Relaxed structures: ZnNi2Se4

One point defect at a time was put into ZnNi2Se4: Zn-on-Ni antisite; Zn vacancy; Zn interstitial. The perfect cell has 28 atoms. Its lattice was held, and the atoms relaxed.

ZnNi2Se4 (I41/amd), relaxed in r2SCAN+rVV10:
{"group": "I4_1/amd", "origin": 2, "cell": {"a": 7.189, "c": 10.167}, "sites": [["Ni", "8d", 0, 0, 0.5], ["Se", "16h", 0, 0.0258, 0.2628], ["Zn", "4a", 0, 0.25, 0.875]]}

A neutral Zn-on-Ni antisite in ZnNi2Se4 (I41/amd), 28-atom cell, relaxed in r2SCAN:
{"group": "P2/m", "cell": {"a": 7.219, "b": 7.219, "c": 10.209, "beta": 90.0}, "sites": [["Ni", "1b", 0, 0.5, 0], ["Ni", "1c", 0, 0, 0.5], ["Ni", "1g", 0.5, 0, 0.5], ["Ni", "4o", 0.2476, 0.2486, 0.2522], ["Se", "2m", 0.027, 0, 0.266], ["Se", "2m", 0.477, 0, 0.2616], ["Se", "2n", 0.0236, 0.5, 0.2384], ["Se", "2n", 0.469, 0.5, 0.2518], ["Se", "4o", 0.2379, 0.2684, 0.0161], ["Se", "4o", 0.2486, 0.2216, 0.4863], ["Zn", "1e", 0.5, 0.5, 0], ["Zn", "2m", 0.2431, 0, 0.877], ["Zn", "2n", 0.2496, 0.5, 0.6211]]}

A neutral Zn-on-Ni antisite in ZnNi2Se4 (I41/amd), 28-atom cell, relaxed in PBEsol:
{"group": "P2/m", "cell": {"a": 7.159, "b": 7.159, "c": 10.125, "beta": 90.0}, "sites": [["Ni", "1b", 0, 0.5, 0], ["Ni", "1c", 0, 0, 0.5], ["Ni", "1g", 0.5, 0, 0.5], ["Ni", "4o", 0.2475, 0.2486, 0.2523], ["Se", "2m", 0.0286, 0, 0.2666], ["Se", "2m", 0.4744, 0, 0.2628], ["Se", "2n", 0.0259, 0.5, 0.2373], ["Se", "2n", 0.4677, 0.5, 0.2514], ["Se", "4o", 0.2371, 0.269, 0.0168], ["Se", "4o", 0.2488, 0.2201, 0.4857], ["Zn", "1e", 0.5, 0.5, 0], ["Zn", "2m", 0.2444, 0, 0.8757], ["Zn", "2n", 0.2484, 0.5, 0.6212]]}

A neutral Zn-on-Ni antisite in ZnNi2Se4 (I41/amd), 28-atom cell, relaxed in r2SCAN+rVV10:
{"group": "P2/m", "cell": {"a": 7.189, "b": 7.189, "c": 10.167, "beta": 90.0}, "sites": [["Ni", "1b", 0, 0.5, 0], ["Ni", "1c", 0, 0, 0.5], ["Ni", "1g", 0.5, 0, 0.5], ["Ni", "4o", 0.2476, 0.2486, 0.2522], ["Se", "2m", 0.0266, 0, 0.2658], ["Se", "2m", 0.4771, 0, 0.2614], ["Se", "2n", 0.0233, 0.5, 0.2385], ["Se", "2n", 0.4696, 0.5, 0.2518], ["Se", "4o", 0.2381, 0.2681, 0.0158], ["Se", "4o", 0.2487, 0.222, 0.4866], ["Zn", "1e", 0.5, 0.5, 0], ["Zn", "2m", 0.2434, 0, 0.8767], ["Zn", "2n", 0.2493, 0.5, 0.6211]]}

A neutral Zn vacancy in ZnNi2Se4 (I41/amd), 28-atom cell, relaxed in r2SCAN:
{"group": "P-4m2", "cell": {"a": 7.219, "c": 10.209}, "sites": [["Ni", "4j", 0, 0.2525, 0.373], ["Ni", "4k", 0.2447, 0.5, 0.1276], ["Se", "4j", 0, 0.2234, 0.6127], ["Se", "4j", 0, 0.2783, 0.1379], ["Se", "4k", 0.223, 0.5, 0.3626], ["Se", "4k", 0.2766, 0.5, 0.8886], ["Zn", "1c", 0.5, 0.5, 0.5], ["Zn", "2g", 0, 0.5, 0.7514]]}

A neutral Zn vacancy in ZnNi2Se4 (I41/amd), 28-atom cell, relaxed in PBEsol:
{"group": "P-4m2", "cell": {"a": 7.159, "c": 10.125}, "sites": [["Ni", "4j", 0, 0.2521, 0.3728], ["Ni", "4k", 0.2454, 0.5, 0.1269], ["Se", "4j", 0, 0.2217, 0.6116], ["Se", "4j", 0, 0.2788, 0.1377], ["Se", "4k", 0.2209, 0.5, 0.3611], ["Se", "4k", 0.2785, 0.5, 0.8894], ["Zn", "1c", 0.5, 0.5, 0.5], ["Zn", "2g", 0, 0.5, 0.7512]]}

A neutral Zn vacancy in ZnNi2Se4 (I41/amd), 28-atom cell, relaxed in r2SCAN+rVV10:
{"group": "P-4m2", "cell": {"a": 7.189, "c": 10.167}, "sites": [["Ni", "4j", 0, 0.2521, 0.3725], ["Ni", "4k", 0.2444, 0.5, 0.1271], ["Se", "4j", 0, 0.2239, 0.6126], ["Se", "4j", 0, 0.2756, 0.1362], ["Se", "4k", 0.223, 0.5, 0.362], ["Se", "4k", 0.2764, 0.5, 0.8884], ["Zn", "1c", 0.5, 0.5, 0.5], ["Zn", "2g", 0, 0.5, 0.7514]]}
